Relaxed structures from a DFT study of the ligand transfer F* + AlCl2(CH3) → Cl* + AlFCl(CH3), which hands Cl to a top Ga atom (originally bonded to 3 F and 2 O) on fluorinated β-Ga2O3(010), with 11.6 F per nm²

They can include metastable forms and reference structures, such as a clean host or a free molecule. Learned potentials proposed many of the starting structures, and made any amorphous part.

A slab (AlCCl2F32Ga48H3O56), relaxed in r2SCAN+rVV10 with the first 48 atoms held:
143
Lattice="11.595 0 0 -2.9132 11.8541 0 0 0 27.5" pbc="T T F"
F 0.421 1.846 6.002
F 6.207 1.847 6.006
F 2.45 10.017 6.001
F 8.243 10.016 6
F 1.438 5.93 6.186
F 7.235 5.929 6.186
F 4.337 5.929 6.371
F 10.134 5.93 6.371
Ga 0.072 5.023 7.224
Ga 5.868 5.022 7.224
Ga 2.802 6.839 7.224
Ga 8.6 6.838 7.224
F 1.545 0.019 7.572
F 7.342 0.02 7.572
Ga 1.18 1.976 7.566
Ga 6.975 1.976 7.567
O 1.456 3.825 7.609
F 4.438 3.794 7.647
O 7.253 3.825 7.608
F 10.237 3.793 7.646
O 1.418 8.035 7.608
O 7.216 8.034 7.609
F -1.565 8.067 7.646
F 4.232 8.066 7.645
Ga 1.692 9.885 7.566
Ga 7.489 9.884 7.566
F 1.327 11.842 7.574
F 7.126 11.844 7.573
O 0.003 5.939 8.832
O 2.871 5.923 8.832
O 5.801 5.938 8.832
O 8.669 5.922 8.832
O 2.711 2.022 8.922
O 8.508 2.022 8.923
Ga 2.882 4.02 8.894
Ga 8.68 4.019 8.893
Ga -0.009 7.841 8.893
Ga 5.79 7.84 8.894
O 0.161 9.838 8.921
O 5.959 9.839 8.92
Ga 4.268 1.071 9.055
Ga 10.066 1.071 9.054
O 0.104 1.823 9.086
O 5.9 1.823 9.087
O 2.77 10.037 9.085
O 8.567 10.038 9.085
Ga -1.396 10.79 9.053
Ga 4.402 10.79 9.053
Ga -0.034 4.846 10.316
Ga 5.765 4.848 10.32
Ga 2.906 7.017 10.316
Ga 8.712 7.01 10.321
O 4.159 3.969 10.373
O 9.955 3.967 10.374
O -1.283 7.899 10.374
O 4.516 7.89 10.375
O 1.541 3.848 10.469
O 7.333 3.842 10.471
O 1.338 8.024 10.47
O 7.136 8.007 10.467
O 4.269 0.077 10.613
O 10.064 0.059 10.587
Ga 1.345 1.858 10.562
Ga 7.129 1.853 10.568
Ga 1.531 10.019 10.568
Ga 7.331 10.002 10.559
O -1.389 11.803 10.582
O 4.409 11.797 10.586
O 0.058 5.882 11.847
Ga 2.99 4.077 11.886
Ga 8.777 4.068 11.888
O 5.861 5.856 11.868
O 2.805 5.995 11.857
O 8.606 5.982 11.859
Ga -0.105 7.8 11.89
Ga 5.699 7.772 11.885
O 2.794 2.082 11.996
O 8.589 2.08 11.982
O 0.088 9.79 11.99
O 5.885 9.769 11.98
Ga 10.163 1.08 12.128
O 0.173 1.96 12.079
O 5.967 1.955 12.096
O 2.694 9.923 12.091
O 8.508 9.892 12.071
Ga -1.488 10.781 12.12
Ga 4.315 10.772 12.124
Ga 4.362 1.067 12.196
O 4.181 4.143 13.394
O 10.013 4.109 13.367
Ga 5.838 4.833 13.4
Ga 0.036 4.877 13.374
Ga 2.821 7.026 13.374
Ga 8.617 6.989 13.392
O -1.344 7.737 13.367
O 4.465 7.742 13.361
O 1.588 3.923 13.496
O 7.41 3.902 13.538
O 1.259 7.953 13.521
O 7.07 7.954 13.513
Ga 7.23 9.941 13.548
O 1.461 0.01 13.612
Ga 1.46 1.907 13.558
Ga 7.255 1.893 13.566
Ga 1.436 9.979 13.593
O 4.38 11.845 13.616
O 7.225 11.839 13.614
O 4.338 0.029 13.734
F -0.09 2.138 14.805
O 2.899 2.15 14.845
F 5.753 2.112 14.827
O 8.694 2.099 14.837
F 5.978 5.966 14.842
O -0.001 9.737 14.842
F 3.01 9.663 14.774
F 8.782 9.7 14.807
Ga 8.935 3.95 14.882
Ga 3.005 4.005 14.872
F 0.109 5.935 14.87
F 8.618 5.921 14.881
F 2.83 5.96 14.886
Ga -0.261 7.895 14.878
Ga 5.547 7.888 14.872
O 5.823 9.727 14.864
Ga 10.071 0.901 15.223
Ga -1.398 10.931 15.208
Ga 4.443 10.924 15.223
Ga 4.275 0.972 15.39
F 4.507 4.271 16.129
F 2.998 11.749 16.101
F 8.655 11.845 16.075
F -0.133 11.833 16.26
F 5.824 11.845 16.264
F 9.617 4.093 16.485
F -0.958 7.736 16.472
F 4.824 7.669 16.456
Cl 1.818 4.097 17.007
Cl 4.479 1.781 17.705
Al 3.91 3.912 17.732
H 4.498 6.012 18.935
C 4.469 4.959 19.231
H 5.468 4.679 19.572
H 3.788 4.869 20.079

A slab (AlCCl2F32Ga48H3O56), relaxed in r2SCAN+rVV10 with the first 48 atoms held:
143
Lattice="11.595 0 0 -2.9132 11.8541 0 0 0 27.5" pbc="T T F"
F 0.421 1.846 6.002
F 6.207 1.847 6.006
F 2.45 10.017 6.001
F 8.243 10.016 6
F 1.438 5.93 6.186
F 7.235 5.929 6.186
F 4.337 5.929 6.371
F 10.134 5.93 6.371
Ga 0.072 5.023 7.224
Ga 5.868 5.022 7.224
Ga 2.802 6.839 7.224
Ga 8.6 6.838 7.224
F 1.545 0.019 7.572
F 7.342 0.02 7.572
Ga 1.18 1.976 7.566
Ga 6.975 1.976 7.567
O 1.456 3.825 7.609
F 4.438 3.794 7.647
O 7.253 3.825 7.608
F 10.237 3.793 7.646
O 1.418 8.035 7.608
O 7.216 8.034 7.609
F -1.565 8.067 7.646
F 4.232 8.066 7.645
Ga 1.692 9.885 7.566
Ga 7.489 9.884 7.566
F 1.327 11.842 7.574
F 7.126 11.844 7.573
O 0.003 5.939 8.832
O 2.871 5.923 8.832
O 5.801 5.938 8.832
O 8.669 5.922 8.832
O 2.711 2.022 8.922
O 8.508 2.022 8.923
Ga 2.882 4.02 8.894
Ga 8.68 4.019 8.893
Ga -0.009 7.841 8.893
Ga 5.79 7.84 8.894
O 0.161 9.838 8.921
O 5.959 9.839 8.92
Ga 4.268 1.071 9.055
Ga 10.066 1.071 9.054
O 0.104 1.823 9.086
O 5.9 1.823 9.087
O 2.77 10.037 9.085
O 8.567 10.038 9.085
Ga -1.396 10.79 9.053
Ga 4.402 10.79 9.053
Ga 5.77 4.839 10.307
Ga -0.04 4.856 10.329
Ga 2.907 7.021 10.314
Ga 8.71 7.008 10.325
O 4.162 3.962 10.359
O 9.954 3.972 10.376
O -1.28 7.892 10.378
O 4.512 7.9 10.373
O 1.538 3.847 10.465
O 7.335 3.84 10.47
O 1.34 8.024 10.474
O 7.135 8.011 10.467
O 4.264 0.08 10.615
O 10.067 0.055 10.586
Ga 1.34 1.852 10.561
Ga 7.135 1.852 10.567
Ga 1.53 10.021 10.571
Ga 7.332 10.001 10.559
O -1.389 11.8 10.584
O 4.413 11.796 10.584
Ga 2.979 4.078 11.849
O 5.86 5.869 11.841
Ga 8.786 4.065 11.906
O 0.066 5.876 11.87
O 2.813 5.993 11.855
O 8.601 5.984 11.862
Ga -0.103 7.795 11.898
Ga 5.692 7.779 11.883
O 2.795 2.084 12.011
O 8.594 2.072 11.977
O 0.088 9.79 11.995
O 5.885 9.766 11.988
Ga 10.164 1.075 12.13
O 5.975 1.945 12.094
O 0.173 1.959 12.074
O 2.69 9.945 12.097
O 8.508 9.89 12.075
Ga -1.487 10.779 12.125
Ga 4.318 10.782 12.128
Ga 4.369 1.068 12.198
O 4.233 4.109 13.323
O 9.991 4.119 13.385
Ga 5.88 4.836 13.352
Ga 0.014 4.869 13.413
Ga 2.81 7.024 13.374
Ga 8.623 6.973 13.405
O -1.346 7.737 13.372
O 4.457 7.732 13.368
O 1.591 3.927 13.492
O 7.425 3.897 13.508
O 7.068 7.934 13.528
O 1.263 7.966 13.521
O 1.475 0.013 13.615
O 7.301 0.001 13.618
Ga 1.451 1.908 13.559
Ga 7.266 1.903 13.569
Ga 7.235 9.937 13.555
Ga 1.44 9.994 13.604
O 7.23 11.836 13.617
O 4.326 0.054 13.755
F -0.069 2.115 14.784
O 8.696 2.101 14.845
F 5.716 2.153 14.81
Ga 3.087 3.993 14.753
F 5.892 5.919 14.83
F 3.013 9.67 14.771
F 8.786 9.702 14.804
O 2.849 2.189 14.925
F 2.789 5.899 14.869
F 8.602 5.916 14.906
F 0.152 5.971 14.873
Ga -0.266 7.905 14.884
Ga 5.554 7.879 14.871
O 0.003 9.744 14.851
O 5.825 9.72 14.862
Ga 8.924 3.952 14.965
Ga 10.083 0.911 15.223
Ga -1.395 10.936 15.216
Ga 4.464 10.93 15.223
Ga 4.271 0.991 15.416
F 3.041 11.758 16.09
F 8.672 11.845 16.078
F 10.147 4.059 16.231
F 4.132 4.354 16.288
F -0.122 11.841 16.268
F 5.858 11.837 16.264
F 4.872 7.642 16.468
F -1.004 7.755 16.46
Cl 7.239 4.065 17.009
Al 5.178 3.917 17.634
Cl 4.543 1.781 17.663
H 4.885 5.928 19.1
C 4.734 4.855 19.246
H 3.692 4.699 19.534
H 5.362 4.544 20.083

A slab (AlCCl2F32Ga48H3O56), relaxed in r2SCAN+rVV10 with the first 48 atoms held:
143
Lattice="11.595 0 0 -2.9132 11.8541 0 0 0 27.5" pbc="T T F"
F 0.421 1.846 6.002
F 6.207 1.847 6.006
F 2.45 10.017 6.001
F 8.243 10.016 6
F 1.438 5.93 6.186
F 7.235 5.929 6.186
F 4.337 5.929 6.371
F 10.134 5.93 6.371
Ga 0.072 5.023 7.224
Ga 5.868 5.022 7.224
Ga 2.802 6.839 7.224
Ga 8.6 6.838 7.224
F 1.545 0.019 7.572
F 7.342 0.02 7.572
Ga 1.18 1.976 7.566
Ga 6.975 1.976 7.567
O 1.456 3.825 7.609
F 4.438 3.794 7.647
O 7.253 3.825 7.608
F 10.237 3.793 7.646
O 1.418 8.035 7.608
O 7.216 8.034 7.609
F -1.565 8.067 7.646
F 4.232 8.066 7.645
Ga 1.692 9.885 7.566
Ga 7.489 9.884 7.566
F 1.327 11.842 7.574
F 7.126 11.844 7.573
O 0.003 5.939 8.832
O 2.871 5.923 8.832
O 5.801 5.938 8.832
O 8.669 5.922 8.832
O 2.711 2.022 8.922
O 8.508 2.022 8.923
Ga 2.882 4.02 8.894
Ga 8.68 4.019 8.893
Ga -0.009 7.841 8.893
Ga 5.79 7.84 8.894
O 0.161 9.838 8.921
O 5.959 9.839 8.92
Ga 4.268 1.071 9.055
Ga 10.066 1.071 9.054
O 0.104 1.823 9.086
O 5.9 1.823 9.087
O 2.77 10.037 9.085
O 8.567 10.038 9.085
Ga -1.396 10.79 9.053
Ga 4.402 10.79 9.053
Ga 5.769 4.837 10.304
Ga -0.038 4.853 10.326
Ga 2.906 7.019 10.315
Ga 8.711 7.009 10.325
O 4.161 3.962 10.363
O 9.954 3.971 10.376
O -1.28 7.893 10.376
O 4.511 7.9 10.372
O 1.539 3.847 10.466
O 7.335 3.838 10.469
O 1.34 8.026 10.474
O 7.135 8.01 10.466
O 4.264 0.081 10.617
O 10.068 0.055 10.585
Ga 1.342 1.853 10.562
Ga 7.135 1.851 10.567
Ga 1.53 10.023 10.572
Ga 7.332 10 10.559
O -1.391 11.801 10.584
O 4.414 11.796 10.584
O 5.858 5.869 11.836
Ga 2.98 4.076 11.859
Ga 8.785 4.064 11.903
O 0.067 5.879 11.862
O 2.814 5.993 11.856
O 8.601 5.982 11.861
Ga -0.103 7.799 11.896
Ga 5.691 7.779 11.882
O 2.795 2.083 12.012
O 8.597 2.073 11.978
O 0.087 9.792 11.995
O 5.885 9.766 11.986
Ga 10.168 1.075 12.128
O 5.974 1.943 12.093
O 0.175 1.961 12.076
O 2.688 9.945 12.099
O 8.506 9.891 12.075
Ga -1.489 10.781 12.126
Ga 4.317 10.78 12.128
Ga 4.367 1.065 12.205
O 4.23 4.11 13.339
Ga 5.877 4.835 13.343
O 10.002 4.122 13.383
Ga 0.027 4.877 13.402
Ga 2.809 7.028 13.374
Ga 8.621 6.974 13.403
O -1.349 7.734 13.366
O 4.459 7.728 13.367
O 1.596 3.93 13.494
O 7.426 3.897 13.498
O 7.066 7.931 13.526
O 1.258 7.963 13.519
O 1.469 0.012 13.617
Ga 1.452 1.909 13.564
Ga 7.267 1.898 13.562
Ga 7.231 9.939 13.553
Ga 1.438 9.995 13.609
O 7.227 11.839 13.616
O 4.389 11.853 13.618
O 4.324 0.055 13.765
F -0.081 2.127 14.787
F 5.719 2.147 14.804
Ga 3.085 3.997 14.777
F 5.89 5.904 14.832
F 3.01 9.664 14.767
F 8.78 9.7 14.8
O 8.689 2.107 14.853
O 2.844 2.189 14.92
Ga 8.948 3.953 14.95
F 2.783 5.908 14.867
F 8.591 5.908 14.903
F 0.137 5.963 14.877
Ga -0.274 7.902 14.883
Ga 5.557 7.877 14.87
O -0.001 9.739 14.852
O 5.823 9.72 14.856
Ga 10.08 0.91 15.224
Ga -1.403 10.931 15.216
Ga 4.463 10.925 15.225
Ga 4.259 0.993 15.432
H 6.926 3.783 15.944
F 3.052 11.752 16.094
F 8.663 11.845 16.073
F 10.06 4.062 16.305
F -0.143 11.835 16.267
F 5.858 11.839 16.263
F 4.039 4.359 16.356
F -1.068 7.745 16.431
F 4.899 7.634 16.471
C 7.006 4.086 16.995
H 7.376 5.108 17.081
H 7.689 3.411 17.512
Al 5.181 3.907 17.644
Cl 4.512 1.758 17.652
Cl 4.538 4.747 19.44

A slab (ClF31Ga48O56), relaxed in r2SCAN+rVV10 with the first 48 atoms held:
136
Lattice="11.595 0 0 -2.9132 11.8541 0 0 0 27.5" pbc="T T F"
F 0.421 1.846 6.002
F 6.207 1.847 6.006
F 2.45 10.017 6.001
F 8.243 10.016 6
F 1.438 5.93 6.186
F 7.235 5.929 6.186
F 4.337 5.929 6.371
F 10.134 5.93 6.371
Ga 0.072 5.023 7.224
Ga 5.868 5.022 7.224
Ga 2.802 6.839 7.224
Ga 8.6 6.838 7.224
F 1.545 0.019 7.572
F 7.342 0.02 7.572
Ga 1.18 1.976 7.566
Ga 6.975 1.976 7.567
O 1.456 3.825 7.609
F 4.438 3.794 7.647
O 7.253 3.825 7.608
F 10.237 3.793 7.646
O 1.418 8.035 7.608
O 7.216 8.034 7.609
F -1.565 8.067 7.646
F 4.232 8.066 7.645
Ga 1.692 9.885 7.566
Ga 7.489 9.884 7.566
F 1.327 11.842 7.574
F 7.126 11.844 7.573
O 0.003 5.939 8.832
O 2.871 5.923 8.832
O 5.801 5.938 8.832
O 8.669 5.922 8.832
O 2.711 2.022 8.922
O 8.508 2.022 8.923
Ga 2.882 4.02 8.894
Ga 8.68 4.019 8.893
Ga -0.009 7.841 8.893
Ga 5.79 7.84 8.894
O 0.161 9.838 8.921
O 5.959 9.839 8.92
Ga 4.268 1.071 9.055
Ga 10.066 1.071 9.054
O 0.104 1.823 9.086
O 5.9 1.823 9.087
O 2.77 10.037 9.085
O 8.567 10.038 9.085
Ga -1.396 10.79 9.053
Ga 4.402 10.79 9.053
Ga 5.764 4.848 10.322
Ga -0.036 4.851 10.323
Ga 2.907 7.013 10.322
Ga 8.706 7.009 10.323
O 4.157 3.971 10.375
O 9.956 3.968 10.373
O -1.285 7.893 10.373
O 4.514 7.891 10.374
O 7.334 3.844 10.472
O 1.538 3.851 10.469
O 1.337 8.017 10.471
O 7.132 8.011 10.469
O 4.262 0.066 10.595
O 10.063 0.058 10.585
Ga 1.343 1.859 10.559
Ga 7.139 1.852 10.563
Ga 1.533 10.009 10.563
Ga 7.328 10.001 10.559
O -1.392 11.802 10.585
O 4.409 11.793 10.594
Ga 2.983 4.081 11.891
Ga 8.783 4.069 11.891
O 0.063 5.878 11.861
O 5.863 5.866 11.865
O 2.808 5.995 11.866
O 8.608 5.983 11.861
Ga -0.113 7.791 11.891
Ga 5.688 7.78 11.89
O 2.789 2.086 11.989
O 8.587 2.079 11.985
O 0.084 9.781 11.985
O 5.882 9.774 11.988
Ga 4.361 1.08 12.146
Ga 10.16 1.079 12.126
O 5.974 1.943 12.084
O 0.166 1.968 12.072
O 2.697 9.917 12.084
O 8.505 9.893 12.072
Ga -1.488 10.781 12.125
Ga 4.31 10.78 12.145
O 4.221 4.113 13.367
O 10.021 4.113 13.367
Ga 0.054 4.874 13.398
Ga 5.858 4.852 13.398
Ga 2.813 7.009 13.398
Ga 8.617 6.987 13.398
O -1.35 7.748 13.366
O 4.45 7.748 13.367
Ga 1.435 1.92 13.55
O 1.612 3.925 13.521
O 7.413 3.902 13.534
O 7.059 7.936 13.52
O 1.258 7.958 13.534
Ga 7.236 9.94 13.549
O 1.454 0.015 13.614
Ga 7.242 1.901 13.571
Ga 1.429 9.959 13.571
O 7.218 11.846 13.614
O 4.315 0.011 13.658
O 4.356 11.849 13.657
F 5.672 2.121 14.778
O 8.671 2.1 14.85
F -0.107 2.157 14.801
F 2.999 9.739 14.779
F 8.778 9.704 14.8
O 2.831 2.136 14.856
Ga 8.944 3.948 14.885
Ga 3.135 3.979 14.88
F 2.782 5.926 14.883
F 5.889 5.935 14.883
F 8.58 5.908 14.88
F 0.09 5.952 14.88
Ga -0.273 7.913 14.884
Ga 5.537 7.881 14.88
O 5.841 9.724 14.856
O 0 9.761 14.85
Ga 10.08 0.919 15.22
Ga -1.41 10.941 15.22
Ga 4.177 0.941 15.26
Ga 4.494 10.919 15.26
F 11.588 0.002 16.068
F 2.762 0.028 16.281
F 5.907 11.832 16.281
F 3.923 4.085 16.434
F 9.711 4.087 16.445
F -1.047 7.775 16.441
F 4.747 7.776 16.433
Cl 5.791 0.003 16.691
